Relaxed structures: Fm-3m NiSi2(110) on Fm-3m LiI(110)

4 cells of NiSi2(110) on 3 of LiI(110), with [1-10] along [1-1-2]; the film is strained by −3.8% and −3.8% in the plane and +3.7% along its normal. The learned potential PET-MAD placed the film on the substrate, for up to three pairs of terminations. DFT then relaxed up to 6 Å on each side of the interface, with the rest of the substrate held and the rest of the film rigid, and the same atoms of each slab alone.

The slab of Fm-3m LiI(110) alone (27 I and 27 Li atoms), relaxed in r2SCAN+rVV10:
54
Lattice="4.2215 5.9701 0 -8.443 5.9701 0 0 0 30.24" pbc="T T F"
I -4.214 2.985 6.672
I 0.007 2.985 6.672
I -4.214 8.955 6.672
Li 0.002 0.009 7.1
Li -4.22 5.979 7.1
Li 0.002 5.98 7.1
Li -2.101 2.995 8.596
Li -6.322 8.965 8.596
Li -2.101 8.965 8.596
I -6.33 5.973 8.881
I -2.108 5.973 8.881
I 2.113 5.973 8.881
I -0.002 2.979 10.925
I -4.223 8.949 10.925
I -0.002 8.949 10.925
Li 0.001 0.003 11.012
Li -4.221 5.973 11.012
Li 0.001 5.973 11.012
Li -2.111 2.985 13.01
Li 2.111 2.985 13.01
I -6.332 5.97 13.01
I -2.111 5.97 13.01
I 2.111 5.97 13.01
Li -2.111 8.955 13.01
Li 0 0 15.121
I -4.221 2.985 15.121
I 0 2.985 15.121
Li -4.221 5.97 15.121
Li 0 5.97 15.121
I -4.221 8.955 15.121
Li -2.111 2.985 17.232
Li 2.111 2.985 17.232
I -6.332 5.97 17.232
I -2.111 5.97 17.232
I 2.111 5.97 17.232
Li -2.111 8.955 17.232
Li 0.001 0.005 19.23
Li -4.22 5.975 19.23
Li 0.001 5.975 19.23
I 0 2.984 19.319
I -4.222 8.954 19.319
I 0 8.954 19.319
I -6.332 5.972 21.36
I -2.111 5.972 21.36
I 2.111 5.972 21.36
Li -2.111 2.991 21.643
Li 2.111 2.991 21.643
Li -2.111 8.961 21.643
Li 0.001 0.005 23.14
Li -4.22 5.975 23.14
Li 0.001 5.975 23.14
I -0.001 2.983 23.568
I -4.223 8.954 23.568
I -0.001 8.954 23.568
